Relaxed surfaces of NaPSn (R-3m)

Miller indices refer to the conventional cell with roughly a = 3.9 Å, c = 34.4 Å. A slab's termination, or an adsorbate's site, needn't be the most stable one. Unless it was free, the lattice is the bulk crystal's, which may come from another functional.

A (0001) slab (4 Na, 4 P and 4 Sn atoms), relaxed in r2SCAN+rVV10:
12
Lattice="3.8812 0 0 0 6.7224 0 0 0 26.368" pbc="T T F"
Na 0 6.67 7.825
Sn 0 2.265 9.843
Sn 1.941 5.58 9.969
P 0 0.018 11.215
P 1.941 3.337 11.187
Na 1.941 1.12 13.184
Na 0 4.482 13.184
P 0 2.223 15.153
P 1.941 5.626 15.181
Sn 1.941 3.383 16.399
Sn 0 6.698 16.525
Na 0 2.293 18.543

A (0001) slab (2 Na, 2 P and 2 Sn atoms), relaxed in r2SCAN+rVV10 with the first 3 atoms held:
6
Lattice="3.8812 0 0 -1.9406 3.3612 0 0 0 23.8864" pbc="T T F"
Sn 0 2.241 9.892
P 0 0 11.189
Na 1.941 1.12 13.184
Na 0 0 7.473
P 0 2.241 14.996
Sn 0 0 16.307

A (01-12) slab (10 Na, 10 P and 10 Sn atoms), relaxed in r2SCAN+rVV10:
30
Lattice="3.8812 0 0 0 11.7634 0 0 0 31.1637" pbc="T T F"
Sn 0 2.542 7.918
P 1.941 0.9 8.163
Na 1.941 5.26 8.782
Na 0 10.322 8.964
P 1.941 8.185 9.525
Sn 0 6.95 10.608
Sn 1.941 1.776 10.693
P 0 0.227 11.47
Na 1.941 9.725 12.146
Na 0 4.086 12.187
P 0 7.673 13.108
Sn 0 1.089 13.919
Sn 1.941 6.196 13.956
P 1.941 11.361 14.752
Na 1.941 3.321 15.582
Na 0 9.202 15.582
P 1.941 7.044 16.411
Sn 1.941 0.446 17.208
Sn 0 5.552 17.245
P 0 10.731 18.055
Na 0 2.556 18.977
Na 1.941 8.68 19.017
P 0 6.415 19.694
Sn 1.941 4.865 20.471
Sn 0 11.455 20.556
P 1.941 10.219 21.639
Na 0 8.083 22.199
Na 1.941 1.382 22.382
P 1.941 5.742 23.001
Sn 0 4.099 23.246
